Relaxed surfaces of GaIr4Sc5 (Cmmm)

Miller indices refer to the conventional cell with roughly a = 4.6 Å, b = 23.0 Å, c = 3.2 Å. A slab's termination, or an adsorbate's site, needn't be the most stable one. Unless it was free, the lattice is the bulk crystal's, which may come from another functional.

A (010) slab with Ga4Ir2Sc6 beyond the crystal's formula (6 Ga, 10 Ir and 16 Sc atoms), relaxed in r2SCAN:
32
Lattice="3.1953 0 0 0 9.212 0 0 0 31.1431" pbc="T T F"
Sc 1.598 4.165 6.947
Sc 1.598 0.096 7.277
Ga 0 6.688 7.371
Ir 0 2.192 7.786
Ga 0 4.667 9.277
Ga 0 0.1 9.671
Sc 1.598 2.402 9.931
Sc 1.598 6.931 9.903
Sc 1.598 4.629 12.102
Ir 0 6.937 12.133
Sc 1.598 0.012 12.179
Ir 0 2.308 12.201
Sc 1.598 2.315 14.443
Ir 0 4.617 14.4
Sc 1.598 6.905 14.444
Ir 0 9.207 14.439
Ir 0 2.308 16.704
Sc 1.598 4.61 16.699
Ir 0 6.898 16.743
Sc 1.598 9.2 16.701
Ir 0 9.207 18.942
Sc 1.598 2.291 18.964
Ir 0 4.578 19.01
Sc 1.598 6.886 19.041
Sc 1.598 4.584 21.24
Sc 1.598 9.113 21.213
Ga 0 2.203 21.472
Ga 0 6.848 21.867
Ir 0 0.111 23.357
Ga 0 4.827 23.772
Sc 1.598 2.208 23.866
Sc 1.598 7.35 24.196

A (010) slab with Ga2Sc2 beyond the crystal's formula (3 Ga, 4 Ir and 7 Sc atoms), relaxed in r2SCAN:
14
Lattice="3.1953 0 0 0 4.606 0 0 0 28.6806" pbc="T T F"
Ga 0 2.303 7.304
Sc 1.598 0 7.375
Ir 0 0 9.651
Sc 1.598 2.303 9.772
Sc 1.598 0 11.953
Ir 0 2.303 12.054
Ga 0 0 14.34
Sc 1.598 2.303 14.34
Ir 0 2.303 16.627
Sc 1.598 0 16.728
Sc 1.598 2.303 18.908
Ir 0 0 19.029
Sc 1.598 0 21.306
Ga 0 2.303 21.377

A (010) slab with Ga2Ir2Sc4 beyond the crystal's formula (3 Ga, 6 Ir and 9 Sc atoms), relaxed in r2SCAN:
18
Lattice="3.1953 0 0 0 4.606 0 0 0 33.3102" pbc="T T F"
Ga 0 0 7.262
Sc 1.598 2.303 7.444
Ir 0 2.303 9.719
Sc 1.598 0 9.794
Ir 0 0 12.04
Sc 1.598 2.303 12.037
Sc 1.598 0 14.284
Ir 0 2.303 14.36
Ga 0 0 16.655
Sc 1.598 2.303 16.655
Ir 0 2.303 18.95
Sc 1.598 0 19.026
Ir 0 0 21.27
Sc 1.598 2.303 21.274
Sc 1.598 0 23.517
Ir 0 2.303 23.591
Sc 1.598 2.303 25.866
Ga 0 0 26.048

A (010) slab with Ga4Ir2Sc6 beyond the crystal's formula (6 Ga, 10 Ir and 16 Sc atoms), relaxed in r2SCAN:
32
Lattice="4.606 0 0 0 6.3905 0 0 0 31.1431" pbc="T T F"
Sc 0 1.517 7.292
Sc 0 4.873 7.292
Ga 2.303 3.195 7.392
Ir 2.303 0 7.785
Ga 0 0 9.612
Ga 0 3.195 9.684
Sc 2.303 1.584 9.884
Sc 2.303 4.807 9.884
Ir 2.303 0 12.149
Sc 0 1.595 12.164
Ir 2.303 3.195 12.159
Sc 0 4.795 12.164
Ir 0 0 14.428
Sc 2.303 1.6 14.439
Ir 0 3.195 14.425
Sc 2.303 4.791 14.439
Ir 2.303 0 16.715
Sc 0 1.6 16.704
Ir 2.303 3.195 16.718
Sc 0 4.791 16.704
Ir 0 0 18.994
Sc 2.303 1.595 18.979
Ir 0 3.195 18.984
Sc 2.303 4.795 18.979
Sc 0 1.584 21.259
Sc 0 4.807 21.259
Ga 2.303 0 21.531
Ga 2.303 3.195 21.459
Ir 0 0 23.358
Ga 0 3.195 23.752
Sc 2.303 1.517 23.851
Sc 2.303 4.873 23.851

A (010) slab with Ir6Sc8 beyond the crystal's formula (2 Ga, 14 Ir and 18 Sc atoms), relaxed in r2SCAN:
34
Lattice="3.1953 0 0 0 9.212 0 0 0 33.3102" pbc="T T F"
Sc 1.598 2.075 7.494
Sc 1.598 7.137 7.494
Ir 0 0 7.706
Ir 0 2.337 9.723
Sc 1.598 4.606 9.67
Ir 0 6.875 9.723
Sc 1.598 0 9.864
Sc 1.598 2.324 12.029
Ir 0 4.606 11.98
Sc 1.598 6.888 12.029
Ir 0 0 12.107
Sc 1.598 0 14.297
Sc 1.598 4.606 14.262
Ir 0 2.31 14.359
Ir 0 6.902 14.359
Ga 0 0 16.655
Sc 1.598 2.307 16.655
Ga 0 4.606 16.655
Sc 1.598 6.905 16.655
Sc 1.598 0 19.013
Ir 0 2.31 18.951
Sc 1.598 4.606 19.048
Ir 0 6.902 18.951
Ir 0 0 21.203
Sc 1.598 2.324 21.281
Ir 0 4.606 21.33
Sc 1.598 6.888 21.281
Sc 1.598 0 23.446
Ir 0 2.337 23.587
Sc 1.598 4.606 23.64
Ir 0 6.875 23.587
Ir 0 0 25.604
Sc 1.598 2.075 25.816
Sc 1.598 7.137 25.816

A (010) slab with GaSc beyond the crystal's formula (2 Ga, 4 Ir and 6 Sc atoms), relaxed in r2SCAN:
12
Lattice="3.1953 0 0 0 4.606 0 0 0 26.398" pbc="T T F"
Ga 0 0 7.248
Sc 1.598 2.303 7.469
Ir 0 2.303 9.74
Sc 1.598 0 9.811
Ir 0 0 12.063
Sc 1.598 2.303 12.053
Sc 1.598 0 14.345
Ir 0 2.303 14.335
Sc 1.598 2.303 16.587
Ir 0 0 16.658
Sc 1.598 0 18.929
Ga 0 2.303 19.15

A (010) slab with Ir2Sc4 beyond the crystal's formula (2 Ga, 10 Ir and 14 Sc atoms), relaxed in r2SCAN:
26
Lattice="3.1953 0 0 0 9.212 0 0 0 28.6806" pbc="T T F"
Sc 1.598 0.237 7.45
Sc 1.598 4.369 7.45
Ir 0 2.303 7.689
Sc 1.598 6.909 9.62
Ir 0 4.643 9.677
Ir 0 9.175 9.677
Sc 1.598 2.303 9.853
Ir 0 6.909 11.947
Sc 1.598 4.627 11.953
Sc 1.598 9.191 11.953
Ir 0 2.303 12.155
Ga 0 0 14.34
Ga 0 4.606 14.34
Sc 1.598 6.909 14.274
Sc 1.598 2.303 14.406
Ir 0 6.909 16.526
Sc 1.598 0.021 16.728
Ir 0 2.303 16.733
Sc 1.598 4.585 16.728
Sc 1.598 6.909 18.828
Ir 0 0.037 19.004
Ir 0 4.569 19.004
Sc 1.598 2.303 19.061
Ir 0 6.909 20.992
Sc 1.598 4.843 21.231
Sc 1.598 8.975 21.231
